Relaxed crystal structures

InSnO3 (P-31m), relaxed in r2SCAN:
{"group": "P-31m", "cell": {"a": 5.48, "c": 6.591}, "sites": [["In", "2c", "1/3", "2/3", 0], ["Sn", "2e", 0, 0, 0.2871], ["O", "6k", 0.337, 0, 0.1779]]}

InSiO3 (P-31m), relaxed in r2SCAN:
{"group": "P-31m", "cell": {"a": 5.2, "c": 5.765}, "sites": [["In", "2c", "1/3", "2/3", 0], ["Si", "2e", 0, 0, 0.2981], ["O", "6k", 0.3022, 0, 0.2045]]}
